Relaxed surfaces of Mg19Sb13 (P2/m)

Miller indices refer to the conventional cell with roughly a = 7.9 Å, b = 13.7 Å, c = 20.1 Å, beta = 97.5°. A slab's termination, or an adsorbate's site, needn't be the most stable one. Unless it was free, the lattice is the bulk crystal's, which may come from another functional.

A (12-1) slab (76 Mg and 52 Sb atoms), relaxed in r2SCAN+rVV10 with the first 51 atoms held:
128
Lattice="20.4741 0 0 4.1694 20.6187 0 0 0 25.4802" pbc="T T F"
Mg 20.661 14.321 10.722
Sb 8.947 14.529 10.763
Sb 5.412 17.762 10.783
Mg 1.042 4.436 10.986
Mg 17.492 7.842 11.025
Mg 4.955 1.085 11.147
Mg 13.828 1.095 11.156
Sb 17.781 14.991 11.175
Sb 21.163 11.627 11.355
Mg 6.068 15.055 11.377
Mg 21.852 18.629 11.459
Mg 9.248 11.886 11.586
Sb 2.209 1.654 11.654
Mg 2.085 8.831 11.837
Mg 18.278 12.171 11.84
Sb 9.743 19.026 11.793
Mg 6.15 5.504 11.92
Sb 19.07 19.197 11.946
Sb 22.405 15.965 12.207
Mg 18.667 2.356 12.281
Mg 6.961 19.574 12.302
Sb 3.327 6.016 12.394
Mg 14.953 5.703 12.513
Sb 6.758 2.851 12.722
Mg 7.151 9.75 12.728
Mg 3.127 13.18 12.74
Sb 15.801 2.891 12.758
Mg 19.577 16.61 12.753
Mg 7.606 0.039 12.967
Sb 23.401 20.345 13.087
Mg 3.892 3.386 13.199
Mg 19.767 6.786 13.178
Sb 4.323 10.396 13.273
Sb 7.658 7.163 13.534
Mg 16.409 0.238 13.56
Mg 8.451 14.189 13.64
Mg 4.169 17.529 13.643
Sb 16.985 7.335 13.687
Sb 20.35 4.088 13.826
Mg 17.481 14.475 13.895
Mg 4.876 7.731 14.021
Mg 20.661 11.305 14.103
Sb 5.565 14.734 14.126
Mg 8.731 4.647 14.324
Mg 17.604 4.657 14.333
Sb 8.947 11.369 14.305
Mg 1.042 1.306 14.495
Mg 9.236 18.519 14.455
Sb 21.316 8.599 14.697
Sb 17.781 11.832 14.718
Mg 6.068 12.04 14.758
Mg 20.95 17.09 7.472
Sb 18.201 17.742 7.495
Mg 5.145 4.044 7.759
Sb 2.392 4.634 7.925
Sb 21.259 14.381 7.919
Mg 17.092 20.301 8.004
Mg 17.72 0.922 8.216
Sb 5.503 1.318 8.296
Sb 15.001 1.492 8.266
Mg 1.572 7.191 8.329
Mg 18.63 15.187 8.486
Sb 22.712 18.904 8.68
Mg 15.631 8.529 8.806
Mg 6.176 8.34 8.905
Mg 2.911 2.178 9.03
Sb 3.401 9.129 9.015
Mg 22.677 12.121 8.999
Sb 6.895 5.701 9.134
Mg 19.845 19.47 9.206
Mg 18.367 5.374 9.271
Mg 7.151 12.908 9.364
Sb 19.279 2.793 9.546
Sb 15.623 5.987 9.644
Mg 23.471 16.077 9.569
Mg 4.063 6.175 9.681
Sb 4.478 13.554 9.663
Mg 19.625 9.884 9.816
Mg 11.398 20.262 9.782
Mg 7.401 2.953 9.874
Sb 7.794 10.269 9.916
Sb 16.991 10.523 9.883
Mg 16.293 3.199 9.994
Mg 17.256 17.736 10.294
Sb 20.196 7.173 10.355
Sb 15.743 20.186 10.382
Mg 8.149 17.184 10.539
Mg 24.586 20.373 10.532
Mg 4.996 10.924 10.59
Sb 9.3 1.073 10.998
Sb 13.244 4.597 14.418
Mg 18.575 9.184 14.926
Mg 21.765 15.497 14.918
Mg 2.155 5.892 15.008
Sb 6.454 19.244 15.033
Sb 11.007 6.172 15.063
Mg 9.502 8.627 15.18
Mg 6.252 2.546 15.518
Sb 18.916 16.122 15.54
Sb 9.631 15.858 15.647
Mg 15.215 2.712 15.659
Mg 15.275 6.008 15.709
Sb 22.281 12.809 15.737
Mg 6.991 16.614 15.673
Sb 11.058 20.387 15.823
Sb 3.331 3.032 15.919
Mg 23.13 20.002 15.938
Mg 3.315 10.344 15.964
Mg 19.609 13.492 16.065
Mg 4.069 0.358 16.165
Sb 15.876 0.016 16.346
Mg 6.904 6.91 16.281
Sb 23.451 17.172 16.405
Mg 19.694 3.651 16.51
Mg 3.999 14.39 16.493
Mg 20.714 17.99 16.5
Mg 11.071 17.834 16.672
Sb 4.023 7.479 16.782
Mg 8.08 11.188 17.001
Sb 7.604 4.27 17.201
Sb 17.038 4.443 17.162
Mg 4.89 4.85 17.276
Sb 20.477 1.214 17.385
Mg 9.682 6.074 17.456
Sb 5.434 11.99 17.535
Mg 17.714 1.677 17.569
Sb 8.552 8.633 17.971
Mg 5.796 9.288 18.01

A (11-1) slab (76 Mg and 52 Sb atoms), relaxed in r2SCAN+rVV10 with the first 66 atoms held:
128
Lattice="15.871 0 0 -2.6894 20.2967 0 0 0 29.9142" pbc="T T F"
Mg 3.932 1.572 11.602
Mg 11.867 1.572 11.602
Sb 10.536 10.367 11.895
Sb 1.307 0.018 12.004
Sb 6.469 20.257 11.961
Mg 8.178 8.756 12.24
Mg 11.822 19.403 12.164
Mg 3.826 19.245 12.28
Sb 5.37 7.634 12.492
Sb 13.149 7.364 12.609
Mg 6.491 17.413 12.563
Mg -1.44 17.454 12.73
Mg 2.577 6.763 12.781
Sb 11.813 16.596 12.809
Mg 10.512 6.391 12.869
Mg 9.34 15.186 12.881
Sb 3.909 16.352 13.032
Mg 5.266 4.716 13.139
Mg 1.206 15.69 13.114
Mg 13.164 4.56 13.268
Sb 2.602 3.856 13.417
Sb 10.503 3.62 13.534
Mg 7.833 2.089 13.807
Mg 0.01 2.104 13.871
Sb 5.2 0.534 14.206
Sb 13.226 0.499 14.261
Mg 11.732 9.227 14.25
Mg 7.885 19.875 14.356
Mg -0.092 19.738 14.46
Sb 1.273 8.105 14.772
Sb 9.128 8.026 14.933
Mg 10.58 17.954 14.875
Mg 14.549 7.039 14.961
Mg 6.462 7.06 15.039
Sb 7.914 16.988 14.981
Mg 2.492 17.975 14.954
Sb -0.102 16.909 15.142
Mg 1.263 5.276 15.454
Mg 9.157 5.139 15.559
Sb 6.506 4.218 15.653
Sb 14.531 4.183 15.709
Mg 5.31 15.787 15.664
Mg 3.85 2.613 16.043
Mg 11.899 2.628 16.107
Sb 9.228 1.098 16.38
Sb 1.258 0.861 16.497
Mg 6.567 0.157 16.646
Mg 14.465 0.002 16.776
Mg -0.035 9.324 16.8
Sb 13.133 8.662 16.882
Mg 7.702 9.828 17.033
Mg 6.53 18.623 17.045
Sb 5.229 8.418 17.105
Mg -1.407 18.251 17.134
Mg 2.611 7.56 17.184
Sb 3.893 17.65 17.305
Mg 10.551 7.601 17.351
Sb 11.672 17.38 17.423
Mg 13.216 5.769 17.634
Mg 8.864 16.258 17.674
Mg 5.219 5.611 17.75
Sb 2.553 4.699 17.91
Sb 10.573 4.757 17.953
Sb 6.506 14.647 18.019
Mg -0.072 3.145 18.313
Mg 7.864 3.145 18.313
Sb -1.378 19.072 7.515
Sb 5.245 6.328 7.885
Mg 11.881 18.398 7.934
Mg 3.495 0.344 8.028
Mg 2.605 5.495 8.237
Sb 11.714 15.58 8.22
Mg -1.534 16.426 8.331
Sb 2.397 2.735 8.729
Mg 4.998 3.792 9.021
Mg 0.121 0.967 9.566
Sb 10.43 20.032 9.651
Sb 2.598 19.499 9.762
Mg 9.888 14.197 9.898
Mg 3.992 7.562 10.023
Mg -0.116 18.624 10.103
Mg 7.944 18.804 10.126
Sb 1.26 6.996 10.18
Sb 9.331 6.75 10.274
Mg 6.626 6.054 10.391
Mg 10.477 17.162 10.373
Mg 11.557 8.311 10.502
Sb 7.81 16.013 10.465
Mg 2.509 16.852 10.515
Sb -0.114 15.682 10.666
Mg 12.913 14.853 10.825
Mg 14.712 5.931 10.857
Mg 1.325 4.125 10.955
Sb 14.468 3.174 11.144
Sb 6.54 3.111 11.207
Mg 9.072 4.156 11.189
Sb 11.113 13.101 12.195
Sb 5.929 11.914 17.719
Mg 10.659 0.562 18.725
Sb 13.191 1.606 18.707
Sb 5.263 1.543 18.77
Mg 2.535 0.593 18.96
Mg 4.129 10.161 19.089
Mg 2.33 19.083 19.057
Sb 1.285 9.332 19.249
Mg 14.533 8.162 19.399
Sb 9.232 9.001 19.449
Mg 5.485 16.703 19.412
Mg 6.565 7.852 19.541
Mg 10.416 18.96 19.523
Sb 7.711 18.264 19.64
Sb -0.089 18.018 19.734
Mg 9.098 6.21 19.789
Mg 1.287 6.39 19.811
Mg 13.05 17.452 19.891
Mg 7.153 10.817 20.016
Sb 14.444 5.515 20.152
Mg 3.739 3.75 20.348
Sb 6.611 4.982 20.263
Mg 14.733 0.925 20.893
Sb 1.463 1.983 21.185
Mg 2.704 8.589 21.584
Sb 5.328 9.434 21.694
Mg -1.434 19.519 21.677
Mg 0.366 4.374 21.886
Mg 5.16 6.616 21.98
Sb 11.797 18.686 22.029
Sb 2.549 5.942 22.399

A (11-1) slab (114 Mg and 78 Sb atoms), relaxed in r2SCAN+rVV10 with the first 66 atoms held:
192
Lattice="15.871 0 0 -2.6894 20.2967 0 0 0 36.6254" pbc="T T F"
Mg 14.549 7.039 14.961
Mg 6.462 7.06 15.039
Sb 7.914 16.988 14.981
Mg 2.492 17.975 14.954
Sb -0.102 16.909 15.142
Mg 1.263 5.276 15.454
Mg 9.157 5.139 15.559
Sb 6.506 4.218 15.653
Sb 14.531 4.183 15.709
Mg 5.31 15.787 15.664
Mg 3.85 2.613 16.043
Mg 11.899 2.628 16.107
Sb 9.228 1.098 16.38
Sb 1.258 0.861 16.497
Mg 6.567 0.157 16.646
Mg 14.465 0.002 16.776
Mg -0.035 9.324 16.8
Sb 13.133 8.662 16.882
Mg 7.702 9.828 17.033
Mg 6.53 18.623 17.045
Sb 5.229 8.418 17.105
Mg -1.407 18.251 17.134
Mg 2.611 7.56 17.184
Sb 3.893 17.65 17.305
Mg 10.551 7.601 17.351
Sb 11.672 17.38 17.423
Mg 13.216 5.769 17.634
Mg 8.864 16.258 17.674
Mg 5.219 5.611 17.75
Sb 2.553 4.699 17.91
Sb 10.573 4.757 17.953
Sb 6.506 14.647 18.019
Mg -0.072 3.145 18.313
Mg 7.864 3.145 18.313
Sb 6.532 11.94 18.606
Sb 5.154 1.533 18.672
Sb 13.174 1.591 18.715
Mg 10.508 0.679 18.875
Mg 2.512 0.521 18.991
Mg 4.174 10.328 18.952
Sb 1.366 9.206 19.203
Sb 9.145 8.937 19.32
Mg 2.487 18.985 19.274
Mg 10.427 19.027 19.441
Mg 14.445 8.336 19.492
Sb 7.809 18.169 19.52
Mg 6.508 7.963 19.58
Mg 5.336 16.759 19.592
Sb -0.095 17.924 19.744
Mg 1.262 6.288 19.85
Mg 13.073 17.263 19.826
Mg 9.161 6.133 19.979
Sb 14.47 5.428 20.128
Sb 6.499 5.192 20.245
Mg 3.829 3.662 20.519
Mg 11.877 3.677 20.582
Sb 1.196 2.107 20.917
Sb 9.222 2.072 20.972
Mg 7.728 10.799 20.961
Mg 6.57 1.151 21.067
Mg 14.465 1.014 21.172
Sb 13.141 9.677 21.484
Sb 5.124 9.599 21.644
Mg 6.576 19.527 21.586
Mg 10.546 8.611 21.672
Mg -1.511 19.548 21.665
Sb -1.304 19.089 7.495
Sb 5.214 6.388 7.88
Mg 11.936 18.543 7.918
Mg 3.473 0.472 8.051
Mg 2.55 5.607 8.174
Sb 11.686 15.729 8.168
Mg -1.538 16.456 8.348
Sb 2.274 2.859 8.576
Mg 4.879 3.871 9.073
Mg 9.535 14.385 9.404
Mg 0.197 1.017 9.571
Sb 10.508 20.233 9.635
Sb 2.56 19.6 9.787
Mg 3.965 7.64 10.002
Mg 7.953 19.118 10.035
Mg -0.153 18.675 10.112
Sb 1.254 7.06 10.176
Sb 7.729 16.347 10.229
Sb 9.333 6.968 10.265
Mg 10.449 17.326 10.271
Mg 6.618 6.157 10.363
Mg 2.442 16.94 10.564
Sb -0.171 15.716 10.703
Mg 12.713 14.885 10.827
Mg 1.376 4.178 10.938
Mg 14.679 6.109 10.883
Mg 9.084 4.306 11.135
Sb 6.573 3.188 11.153
Sb 14.498 3.331 11.163
Mg 10.985 9.002 11.272
Sb 10.588 13.111 11.571
Mg 4.029 1.416 11.696
Mg 12.124 1.621 11.905
Sb 9.219 0.088 12.003
Sb 1.344 0.063 12.066
Mg 11.82 19.537 12.128
Mg 3.901 19.392 12.238
Mg 8.001 8.582 12.286
Sb 5.284 7.681 12.51
Mg 6.543 17.484 12.495
Sb 13.085 7.58 12.573
Mg 9.235 15.426 12.622
Mg 2.545 6.714 12.742
Sb 11.766 16.771 12.727
Mg -1.453 17.456 12.743
Mg 10.494 6.435 12.856
Sb 9.77 10.823 13.036
Sb 3.915 16.406 12.953
Mg 5.303 4.779 13.086
Mg 1.218 15.644 13.148
Mg 13.159 4.649 13.262
Sb 2.656 3.819 13.446
Sb 10.506 3.656 13.458
Mg -0.038 2.329 13.669
Mg 7.798 2.123 13.786
Sb 5.214 0.522 14.245
Sb 13.238 0.511 14.332
Mg 7.893 19.857 14.37
Mg 11.705 9.27 14.457
Mg -0.084 19.758 14.503
Sb 1.27 8.095 14.763
Mg 10.576 17.95 14.886
Sb 9.117 7.968 14.965
Mg 2.462 8.636 21.739
Sb 3.921 18.618 21.661
Sb 11.768 18.491 21.863
Mg 13.122 6.829 22.122
Mg 1.333 17.317 22.168
Sb 2.49 5.779 22.294
Mg 5.145 6.73 22.255
Sb 10.514 5.768 22.38
Mg 7.929 4.167 22.839
Mg -0.106 3.961 22.957
Sb 13.072 2.471 23.18
Sb 5.222 2.634 23.168
Mg 2.569 1.641 23.364
Mg 10.425 1.51 23.54
Mg 11.82 10.942 23.477
Sb 3.268 15.764 23.59
Sb 9.123 10.18 23.672
Mg 2.544 20.152 23.769
Mg 14.491 9.13 23.883
Sb 1.272 9.815 23.899
Mg 10.493 19.873 23.884
Mg 3.803 11.16 24.004
Mg 6.495 9.103 24.13
Sb 7.755 18.906 24.115
Sb -0.047 19.007 24.053
Mg 5.037 18.004 24.339
Mg 9.137 7.194 24.388
Mg 1.218 7.049 24.497
Sb 6.508 6.201 24.622
Sb 14.384 6.227 24.56
Mg 3.603 4.669 24.72
Mg 11.699 4.874 24.929
Sb 2.45 13.475 25.055
Mg 2.053 17.585 25.354
Mg 6.643 1.984 25.49
Sb 1.23 2.959 25.462
Sb 9.155 3.101 25.472
Mg 1.049 0.181 25.743
Mg 14.352 2.112 25.687
Mg 0.326 11.701 25.798
Sb 13.209 10.871 25.922
Mg 10.596 9.647 26.061
Mg 9.109 0.133 26.262
Mg 2.589 9.26 26.355
Sb 5.309 10.239 26.396
Sb 11.784 19.526 26.449
Sb 3.705 19.619 26.361
Mg 13.192 7.911 26.514
Mg 5.085 7.469 26.59
Mg 9.074 18.947 26.624
Sb 10.478 6.987 26.839
Sb 2.53 6.353 26.991
Mg -0.34 5.272 27.055
Mg 3.503 12.202 27.222
Mg 10.849 2.419 27.552
Sb 13.453 3.43 28.049
Mg -1.295 10.13 28.277
Mg 13.177 0.683 28.452
Sb 1.352 10.858 28.457
Mg 12.255 5.818 28.574
Mg 1.102 8.043 28.707
Sb 7.824 20.198 28.746
Sb 14.342 7.497 29.131

A (12-2) slab (114 Mg and 78 Sb atoms), relaxed in r2SCAN+rVV10 with the first 97 atoms held:
192
Lattice="21.036 0 0 -10.0993 21.5894 0 0 0 29.9642" pbc="T T F"
Mg 1.456 3.141 11.424
Sb 3.948 4.942 11.532
Sb 2.078 9.403 11.506
Mg 13.043 0.418 11.616
Mg 5.14 17.376 11.589
Mg -6.599 19.642 11.74
Mg 16.049 8.337 11.92
Mg 4.727 10.83 11.895
Mg 6.45 6.16 12.005
Sb 6.945 12.661 11.966
Sb 7.394 19.069 11.989
Sb 15.51 1.653 12.144
Mg 18.023 3.511 12.263
Sb -0.55 5.493 12.276
Sb -2.556 9.692 12.315
Mg 8.483 0.826 12.44
Mg 9.828 20.241 12.533
Mg 1.991 6.64 12.647
Sb 11.012 2.054 12.807
Mg 11.466 8.746 12.844
Sb 2.988 19.289 12.771
Mg 0.4 17.882 12.862
Sb 13.976 10.048 12.973
Mg 13.508 3.859 13.055
Sb 16.006 5.663 13.169
Mg 3.877 1.026 13.343
Mg 5.468 20.569 13.284
Mg -2.572 7.034 13.499
Sb 6.4 2.312 13.641
Mg 6.908 8.927 13.643
Mg -4.529 11.039 13.579
Sb -1.602 19.781 13.607
Mg 8.954 4.188 13.804
Sb 11.508 6.065 13.967
Sb 9.41 10.185 14.001
Mg -8.699 18.927 14.029
Mg 0.899 21.039 13.965
Mg -0.557 1.343 14.108
Mg 14.03 7.351 14.264
Mg 2.34 9.397 14.324
Sb 1.901 2.714 14.438
Mg 4.399 4.518 14.553
Sb -6.168 19.918 14.634
Mg 7.408 12.084 14.746
Sb 6.895 6.323 14.801
Sb 4.82 10.677 14.837
Mg -3.658 21.22 14.764
Mg 15.916 1.737 14.961
Mg -2.021 9.725 15.075
Mg 9.424 7.551 15.167
Sb 18.457 2.884 15.332
Mg -0.116 4.866 15.344
Sb 10.364 20.274 15.293
Sb 2.397 6.723 15.464
Mg 11.457 2.217 15.602
Sb 0.414 10.897 15.619
Sb 0.863 17.305 15.642
Mg 1.859 0.04 15.688
Mg 3.081 19.136 15.713
Mg 14.407 10.324 15.868
Mg 4.864 7.958 15.992
Mg 2.668 12.59 16.019
Sb 13.959 3.434 16.075
Sb 5.73 20.563 16.102
Mg 16.451 5.235 16.184
Sb -2.093 7.037 16.293
Sb -3.963 11.497 16.266
Mg -0.902 19.47 16.349
Mg 7.002 2.513 16.376
Mg 18.495 0.147 16.5
Mg 10.007 10.431 16.68
Mg -1.314 12.924 16.655
Sb 0.903 14.756 16.726
Sb 1.352 21.164 16.749
Mg 0.409 8.254 16.766
Sb 9.469 3.748 16.904
Mg 11.982 5.605 17.024
Sb 14.445 7.587 17.036
Sb 12.439 11.786 17.075
Mg 2.442 2.92 17.201
Mg 13.886 0.746 17.293
Mg -4.05 8.734 17.407
Sb -3.054 21.383 17.531
Sb 4.971 4.148 17.567
Mg 5.425 10.84 17.604
Mg -5.642 19.976 17.622
Sb 7.935 12.142 17.733
Mg 7.467 5.953 17.815
Sb 9.965 7.757 17.93
Mg 9.526 1.074 18.044
Mg 18.872 3.12 18.104
Mg 12.423 9.128 18.26
Mg 10.465 13.133 18.339
Sb 2.456 0.286 18.367
Sb 0.358 4.406 18.401
Mg 0.867 11.021 18.403
Mg 2.912 6.283 18.564
Mg 0.901 6.046 7.174
Sb 3.49 7.15 7.426
Mg 4.489 20.675 7.836
Sb 17.074 0.264 8.02
Sb 0.755 3.388 8.218
Sb -0.97 7.921 8.169
Mg 17.576 6.913 8.482
Sb 4.508 17.841 8.482
Mg 19.234 2.196 8.687
Mg 12.834 6.854 8.83
Mg 1.607 8.673 8.772
Sb 12.342 0.251 8.855
Mg 3.036 4.814 8.886
Sb 15.256 8.188 9.023
Mg 6.233 15.868 8.994
Mg -0.184 20.545 9.036
Mg -2.582 17.165 9.204
Mg 6.804 19.301 9.241
Mg 15.261 2.31 9.324
Sb 17.416 4.247 9.275
Mg -4.604 21.077 9.315
Mg -0.933 5.263 9.519
Sb 7.947 0.797 9.621
Sb 12.848 4.223 9.704
Mg 8.486 7.263 9.829
Sb -4.822 18.404 9.874
Mg 10.463 2.504 10.013
Sb 10.868 8.673 9.953
Sb -0.114 17.852 9.963
Mg 2.44 19.114 9.966
Mg 4.018 7.564 10.199
Mg 13.429 9.659 10.324
Mg 15.246 5.577 10.448
Mg -9.115 21.201 10.382
Sb 3.433 0.842 10.567
Sb 8.451 4.646 10.688
Mg 17.503 0.2 10.84
Sb 6.445 8.82 10.792
Mg 6.039 2.799 10.899
Mg -0.584 8.207 11.043
Mg -2.426 19.565 10.997
Mg 11 5.775 11.242
Sb 20.026 1.299 11.326
Mg 8.728 10.475 11.268
Sb 11.817 18.482 11.255
Sb 7.218 15.366 11.458
Mg 9.384 17.179 11.504
Sb 5.482 8.212 18.648
Mg 4.965 1.548 18.781
Mg 14.607 3.445 18.829
Mg 6.396 21.019 18.797
Sb 3.366 12.189 19.04
Mg -1.691 6.579 19.095
Mg 8.039 9.492 19.138
Mg -3.944 11.466 19.186
Sb 18.96 0.484 19.323
Mg 1.229 13.965 19.312
Sb 16.992 4.823 19.385
Sb 0.702 8.371 19.624
Mg 9.947 3.783 19.652
Sb -1.346 12.804 19.679
Mg 0.446 1.672 19.761
Mg 14.807 6.783 19.793
Mg 3.266 9.486 19.853
Mg 13 11.747 19.899
Sb 14.579 0.806 20.127
Sb 12.54 4.852 20.059
Sb -3.657 8.656 20.203
Mg 5.597 4.372 20.348
Mg 17.004 2.184 20.378
Mg -3.754 14.555 20.41
Sb -5.264 19.29 20.372
Mg -1.33 10.097 20.465
Mg -2.988 21.096 20.478
Mg 10.683 6.944 20.576
Mg 8.302 12.365 20.593
Mg 12.307 2.103 20.801
Sb 9.799 1.03 20.859
Mg 1.372 4.412 21.02
Sb 8.18 5.522 20.999
Mg 13.647 14.813 20.994
Sb 12.749 8.893 21.103
Sb 10.934 13.454 21.081
Mg 3.129 0.096 21.206
Sb -5.635 12.578 21.156
Mg 6.262 7.568 21.333
Sb -5.305 16.64 21.398
Mg 15.28 9.893 21.5
Sb 5.596 1.686 21.589
Sb 3.666 6.03 21.552
Mg 10.634 10.617 21.774
Mg 8.033 2.865 21.863
Sb 7.943 9.948 21.904
Sb 1.187 1.965 22.444
Mg 3.584 3.304 22.574

A (101) slab (76 Mg and 52 Sb atoms), relaxed in r2SCAN+rVV10 with the first 55 atoms held:
128
Lattice="13.724 0 0 0 22.4193 0 0 0 27.133" pbc="T T F"
Mg 4.588 12.083 10.916
Mg 9.136 12.083 10.916
Mg 0 12.284 10.866
Sb 0 18.74 11.424
Sb 4.611 18.825 11.377
Sb 9.113 18.825 11.377
Sb 6.862 10.539 11.508
Sb 2.264 10.758 11.581
Sb 11.459 10.758 11.581
Mg 0 2.076 11.792
Mg 0 9.049 11.829
Mg 2.351 16.772 11.81
Mg 6.862 16.772 11.81
Mg 11.373 16.772 11.81
Sb 2.264 0.367 12.039
Sb 11.459 0.367 12.039
Sb 6.862 0.586 12.112
Sb 4.611 14.72 12.243
Sb 9.113 14.72 12.243
Sb 0 14.805 12.196
Mg 4.588 21.462 12.704
Mg 9.136 21.462 12.704
Mg 0 21.26 12.754
Mg 6.862 13.114 12.864
Mg 2.279 13.294 12.947
Mg 11.445 13.294 12.947
Mg 6.862 10.064 14.199
Mg 4.597 18.573 14.186
Mg 9.127 18.573 14.186
Mg 2.364 10.268 14.299
Mg 11.36 10.268 14.299
Mg 0 18.371 14.267
Sb 0 2.472 14.646
Mg 6.862 22.414 14.75
Mg 2.055 0.473 14.888
Mg 11.669 0.473 14.888
Sb 0 8.832 14.934
Sb 2.352 16.981 14.918
Sb 11.372 16.981 14.918
Sb 6.862 17.117 14.997
Sb 4.489 8.562 15.067
Sb 9.235 8.562 15.067
Mg 0 14.89 15.323
Mg 4.641 14.89 15.323
Mg 9.083 14.89 15.323
Sb 6.862 12.663 15.649
Sb 4.489 21.218 15.579
Sb 9.235 21.218 15.579
Sb 2.352 12.799 15.729
Sb 11.372 12.799 15.729
Sb 0 20.948 15.713
Mg 2.055 6.887 15.759
Mg 11.669 6.887 15.759
Mg 6.862 7.366 15.897
Sb 0 4.889 16.001
Sb 0 6.137 7.216
Mg 4.574 22.253 7.216
Mg 9.15 22.253 7.216
Mg 6.862 3.215 7.265
Mg 6.862 13.977 7.401
Mg 2.319 13.981 7.511
Mg 11.405 13.981 7.511
Mg 0 21.873 7.696
Sb 2.42 20.582 7.811
Sb 11.304 20.582 7.811
Sb 0 12.569 7.94
Sb 6.862 20.883 7.877
Sb 4.376 2.543 7.995
Sb 9.347 2.543 7.995
Mg 1.797 4.123 8.006
Mg 11.927 4.123 8.006
Sb 4.539 12.399 7.964
Sb 9.185 12.399 7.964
Sb 6.862 16.572 8.402
Sb 2.323 16.549 8.504
Sb 11.4 16.549 8.504
Mg 4.554 18.508 8.549
Mg 9.17 18.508 8.549
Mg 0 18.404 8.574
Sb 0 2.068 8.772
Mg 1.883 10.481 8.781
Mg 11.841 10.481 8.781
Mg 6.862 11.154 8.877
Sb 0 8.334 9.007
Mg 2.473 0.786 9.318
Mg 11.251 0.786 9.318
Mg 6.862 1.05 9.41
Mg 0 15.176 9.426
Mg 4.621 15.121 9.475
Mg 9.103 15.121 9.475
Mg 2.287 20.265 10.654
Mg 11.437 20.265 10.654
Mg 6.862 20.449 10.701
Mg 0 11.396 16.391
Mg 4.587 11.149 16.505
Mg 9.137 11.149 16.505
Mg 2.43 19.455 16.469
Mg 11.294 19.455 16.469
Mg 6.862 19.673 16.638
Mg 2.27 16.466 17.711
Mg 11.454 16.466 17.711
Mg 6.862 16.635 17.796
Mg 4.572 8.21 17.942
Mg 9.152 8.21 17.942
Mg 0 8.55 17.904
Sb 0 14.942 18.409
Sb 4.58 15.06 18.468
Sb 9.144 15.06 18.468
Mg 0 20.314 18.462
Sb 6.862 6.794 18.638
Mg 2.382 13.072 18.6
Mg 6.862 13.092 18.553
Mg 11.342 13.072 18.6
Mg 0 5.474 18.668
Sb 2.238 7.035 18.78
Sb 11.486 7.035 18.78
Sb 0 11.182 19.237
Sb 4.609 11.08 19.324
Sb 9.115 11.08 19.324
Sb 2.252 19.027 19.276
Sb 11.472 19.027 19.276
Sb 6.862 19.156 19.339
Mg 6.862 9.443 19.543
Mg 0 17.417 19.636
Mg 4.626 17.67 19.574
Mg 9.098 17.67 19.574
Mg 2.278 9.649 19.712
Mg 11.446 9.649 19.712
